Relaxed structures: Immm RbO(011) on Pn-3m SiC2N4(100)

7 cells of RbO(011) on 3 of SiC2N4(100), with [01-1] along [011]; the film is strained by +2.0% and −2.8% in the plane and +0.2% along its normal. The learned potential PET-MAD placed the film on the substrate, for up to three pairs of terminations. DFT then relaxed up to 6 Å on each side of the interface, with the rest of the substrate held and the rest of the film rigid, and the same atoms of each slab alone.

The interface (36 C, 72 N, 56 O, 56 Rb and 18 Si atoms), relaxed in r2SCAN+rVV10:
238
Lattice="6.6394 6.6394 0 -13.2788 6.6394 0 0 0 50.4" pbc="T T F"
N -0.389 0.354 6.691
N -7.028 6.994 6.691
N -0.389 6.994 6.691
C -0.678 1.147 7.502
C -7.317 7.787 7.502
C -0.678 7.787 7.502
N -0.917 2.094 8.371
N -7.557 8.734 8.371
N -0.917 8.734 8.371
Si -2.165 2.384 9.322
Si -8.805 9.023 9.322
Si -2.165 9.023 9.322
N -10.128 8.054 9.553
N -3.488 8.054 9.553
N 3.151 8.054 9.553
C -11.18 7.904 10.145
C -4.541 7.904 10.145
C 2.099 7.904 10.145
N -2.275 3.817 10.181
N -8.915 10.457 10.181
N -2.275 10.457 10.181
C -8.171 4.778 10.326
C -1.532 4.778 10.326
C -8.171 11.418 10.326
N -7.532 5.762 10.51
N -0.893 5.762 10.51
N 5.747 5.762 10.51
N 1.056 1.089 10.7
N -5.583 7.728 10.7
N 1.057 7.728 10.7
Si -13.224 6.684 11.582
Si -6.585 6.684 11.582
Si 0.055 6.684 11.582
N -0.966 0.966 12.511
N -5.673 5.673 12.511
N 0.966 5.674 12.511
N -7.605 7.605 12.511
N -0.966 7.605 12.511
N -5.673 12.313 12.511
C -1.66 1.66 13.205
C -4.98 4.98 13.205
C 1.66 4.98 13.205
C -8.299 8.299 13.205
C -1.66 8.299 13.205
C -4.98 11.619 13.205
N -2.354 2.354 13.899
N -4.286 4.286 13.899
N 2.354 4.286 13.899
N -8.993 8.993 13.899
N -2.354 8.993 13.899
N -4.286 10.925 13.899
Si -3.32 3.32 14.865
Si 3.32 3.32 14.865
Si -3.32 9.959 14.865
N -4.286 2.354 15.83
N 2.354 2.354 15.83
N -2.354 4.286 15.83
N 4.286 4.286 15.83
N -4.286 8.993 15.83
N -2.354 10.925 15.83
C 1.66 1.66 16.524
C -8.299 4.98 16.524
C -1.66 4.98 16.524
C 4.98 4.98 16.524
C -4.98 8.299 16.524
C 1.66 8.299 16.524
N 0.966 0.966 17.218
N -7.605 5.673 17.218
N -0.966 5.673 17.218
N 5.674 5.674 17.218
N -5.673 7.605 17.218
N 0.966 7.605 17.218
Si 0 0 18.184
Si -6.639 6.639 18.184
Si 0 6.639 18.184
N -0.966 0.966 19.15
N -5.673 5.673 19.15
N 0.966 5.674 19.15
N -7.605 7.605 19.15
N -0.966 7.605 19.15
N -5.673 12.313 19.15
C -1.66 1.66 19.844
C -4.98 4.98 19.844
C 1.66 4.98 19.844
C -8.299 8.299 19.844
C -1.66 8.299 19.844
C -4.98 11.619 19.844
N -2.354 2.354 20.538
N -4.286 4.286 20.538
N 2.354 4.286 20.538
N -8.993 8.993 20.538
N -2.354 8.993 20.538
N -4.286 10.925 20.538
Si 3.614 3.629 21.446
Si -3.504 9.778 21.432
Si -3.236 3.39 21.533
N -8.477 11.421 21.783
N -4.635 8.67 22.063
N -2.245 4.502 22.31
C -1.22 5.167 22.305
C 5.189 5.808 22.296
C -5.27 7.697 22.308
N -0.234 5.867 22.353
N -6.006 6.74 22.553
N -4.225 2.593 22.651
N 5.605 6.854 22.746
N -2.691 10.502 22.751
C -10.906 8.47 22.932
N -10.189 9.451 22.851
N -11.602 7.486 23.065
C -8.254 4.174 23.152
Si 1.318 5.633 23.249
C 1.982 8.269 23.266
Si -5.83 5.398 23.514
N -7.178 4.452 23.669
Si 0.151 0.731 23.881
N 1.517 7.339 23.895
N -0.221 2.302 24.454
C 0.241 3.442 24.471
N -4.569 5.332 24.506
N 0.632 4.588 24.584
N -6.407 12.904 25.141
C -3.996 4.392 25.169
C -5.466 12.063 25.328
N -4.593 11.309 25.608
N -3.411 3.63 25.843
Rb 4.132 5.551 27.063
Rb 1.267 8.333 27.052
Rb -8.595 4.469 27.177
Rb -6.261 9.429 27.204
Rb -0.856 3.512 27.306
Rb -11.239 7.38 27.345
Rb -3.596 6.448 27.353
O -5.808 4.321 28.03
O -2.817 1.438 28.142
O 1.888 3.385 28.117
O -0.98 6.207 28.122
O -8.542 7.168 28.059
O -3.729 9.084 28.177
O -6.641 11.957 28.205
O -6.474 3.622 29.112
O 1.219 2.703 29.213
O -1.674 5.526 29.21
O -9.226 6.482 29.154
O 3.082 7.347 29.159
O -4.489 8.365 29.208
O -7.375 11.209 29.212
Rb -3.704 3.518 29.617
Rb 1.111 5.454 29.68
Rb -6.503 6.39 29.662
Rb -1.685 8.277 29.745
Rb -9.295 9.251 29.686
Rb -4.569 11.137 29.74
Rb -0.797 0.707 29.769
Rb 1.14 2.634 32.021
Rb -6.453 3.583 32.015
Rb -1.722 5.455 32.017
Rb -9.296 6.426 32.013
Rb 3.024 7.361 32.022
Rb -4.562 8.304 32.022
Rb -7.41 11.152 32.037
O -0.882 0.593 32.567
O -3.728 3.438 32.567
O 1.015 5.335 32.567
O -6.573 6.284 32.567
O -1.83 8.181 32.567
O -9.418 9.13 32.567
O -4.676 11.026 32.567
O -4.427 2.772 33.736
O 0.316 4.669 33.736
O -7.272 5.618 33.736
O 5.058 6.566 33.736
O -2.53 7.515 33.736
O -10.118 8.463 33.736
O -5.375 10.36 33.736
Rb -1.692 2.637 34.278
Rb 3.05 4.534 34.278
Rb -4.538 5.482 34.278
Rb -12.126 6.431 34.278
Rb 0.205 7.379 34.278
Rb -7.383 8.328 34.278
Rb -2.641 10.225 34.278
Rb -4.502 2.698 36.58
Rb 0.241 4.595 36.58
Rb -7.347 5.543 36.58
Rb 4.983 6.492 36.58
Rb -2.605 7.44 36.58
Rb -10.193 8.389 36.58
Rb -5.45 10.286 36.58
O -1.759 2.562 37.119
O 2.983 4.459 37.119
O -4.605 5.407 37.119
O -12.192 6.356 37.119
O 0.138 7.304 37.119
O -7.45 8.252 37.119
O -2.708 10.149 37.119
O -2.458 1.895 38.288
O 2.284 3.792 38.288
O -5.304 4.741 38.288
O -0.561 6.638 38.288
O -8.149 7.586 38.288
O -3.407 9.483 38.288
O -6.252 12.329 38.288
Rb 0.276 1.76 38.83
Rb -2.569 4.605 38.83
Rb -10.157 5.554 38.83
Rb 2.173 6.502 38.83
Rb -5.415 7.451 38.83
Rb -0.672 9.348 38.83
Rb -8.26 10.296 38.83
Rb -2.528 1.813 41.136
Rb 2.214 3.71 41.136
Rb -5.374 4.658 41.136
Rb -0.631 6.555 41.136
Rb -8.219 7.504 41.136
Rb -3.477 9.401 41.136
Rb -6.322 12.246 41.136
O 0.193 1.683 41.679
O -2.652 4.529 41.679
O -10.24 5.477 41.679
O 2.09 6.426 41.679
O -5.498 7.374 41.679
O -0.756 9.271 41.679
O -8.343 10.22 41.679
O -0.499 0.991 42.838
O -3.345 3.836 42.838
O 1.398 5.733 42.838
O -6.19 6.681 42.838
O -1.447 8.579 42.838
O -9.035 9.527 42.838
O -4.293 11.424 42.838
Rb -0.652 3.69 43.397
Rb -8.24 4.639 43.397
Rb 4.09 5.587 43.397
Rb -3.498 6.536 43.397
Rb -11.086 7.484 43.397
Rb 1.245 8.433 43.397
Rb -6.343 9.381 43.397

The strained slab of Immm RbO(011) alone (56 O and 56 Rb atoms), relaxed in r2SCAN+rVV10:
112
Lattice="6.6394 6.6394 0 -13.2788 6.6394 0 0 0 30.24" pbc="T T F"
Rb -0.762 3.439 7.163
Rb -8.345 4.391 7.164
Rb 3.981 5.338 7.163
Rb -3.608 6.286 7.162
Rb -11.193 7.236 7.163
Rb 1.139 8.188 7.163
Rb -6.452 9.13 7.163
O -2.797 1.403 7.74
O 1.943 3.299 7.738
O -5.641 4.251 7.741
O -0.903 6.144 7.736
O -8.489 7.094 7.739
O -3.747 8.99 7.738
O -6.594 11.834 7.737
O 1.221 2.577 8.852
O -6.364 3.528 8.854
O -1.625 5.422 8.851
O -9.212 6.371 8.852
O 3.119 7.32 8.853
O -4.469 8.269 8.853
O -7.316 11.112 8.851
Rb -0.78 0.571 9.427
Rb -3.624 3.421 9.431
Rb 1.114 5.317 9.425
Rb -6.472 6.268 9.43
Rb -1.729 8.16 9.425
Rb -9.318 9.111 9.428
Rb -4.577 11.007 9.427
Rb 1.16 2.518 11.723
Rb -6.429 3.466 11.723
Rb -1.685 5.364 11.723
Rb -9.274 6.311 11.724
Rb 3.056 7.26 11.723
Rb -4.53 8.209 11.723
Rb -7.377 11.054 11.724
O -0.854 0.489 12.26
O -3.699 3.334 12.26
O 1.043 5.231 12.26
O -6.545 6.18 12.26
O -1.802 8.077 12.26
O -9.39 9.025 12.26
O -4.648 10.922 12.26
O -4.398 2.668 13.429
O 0.344 4.565 13.429
O -7.244 5.513 13.429
O 5.087 6.462 13.429
O -2.501 7.41 13.429
O -10.089 8.359 13.429
O -5.347 10.256 13.429
Rb -1.664 2.533 13.971
Rb 3.079 4.43 13.971
Rb -4.509 5.378 13.971
Rb -12.097 6.327 13.971
Rb 0.233 7.275 13.971
Rb -7.355 8.224 13.971
Rb -2.612 10.12 13.971
Rb -4.473 2.594 16.272
Rb 0.269 4.491 16.272
Rb -7.319 5.439 16.272
Rb 5.012 6.388 16.272
Rb -2.576 7.336 16.272
Rb -10.164 8.285 16.272
Rb -5.422 10.182 16.272
O -1.731 2.457 16.812
O 3.012 4.354 16.812
O -4.576 5.303 16.812
O -12.164 6.251 16.812
O 0.166 7.2 16.812
O -7.422 8.148 16.812
O -2.679 10.045 16.812
O -2.43 1.791 17.98
O 2.313 3.688 17.98
O -5.275 4.636 17.98
O -0.533 6.534 17.98
O -8.121 7.482 17.98
O -3.378 9.379 17.98
O -6.224 12.224 17.98
Rb 0.305 1.656 18.523
Rb -2.541 4.501 18.523
Rb -10.129 5.45 18.523
Rb 2.202 6.398 18.523
Rb -5.386 7.347 18.523
Rb -0.644 9.244 18.523
Rb -8.232 10.192 18.523
Rb -2.5 1.709 20.828
Rb 2.243 3.606 20.828
Rb -5.345 4.554 20.828
Rb -0.603 6.451 20.828
Rb -8.191 7.4 20.828
Rb -3.448 9.297 20.828
Rb -6.294 12.142 20.828
O 0.221 1.579 21.372
O -2.624 4.425 21.372
O -10.212 5.373 21.372
O 2.118 6.322 21.372
O -5.47 7.27 21.372
O -0.727 9.167 21.372
O -8.315 10.116 21.372
O -0.471 0.886 22.531
O -3.316 3.732 22.531
O 1.426 5.629 22.531
O -6.162 6.577 22.531
O -1.419 8.474 22.531
O -9.007 9.423 22.531
O -4.265 11.32 22.531
Rb -0.624 3.586 23.09
Rb -8.212 4.535 23.09
Rb 4.119 5.483 23.09
Rb -3.469 6.432 23.09
Rb -11.057 7.38 23.09
Rb 1.273 8.329 23.09
Rb -6.315 9.277 23.09
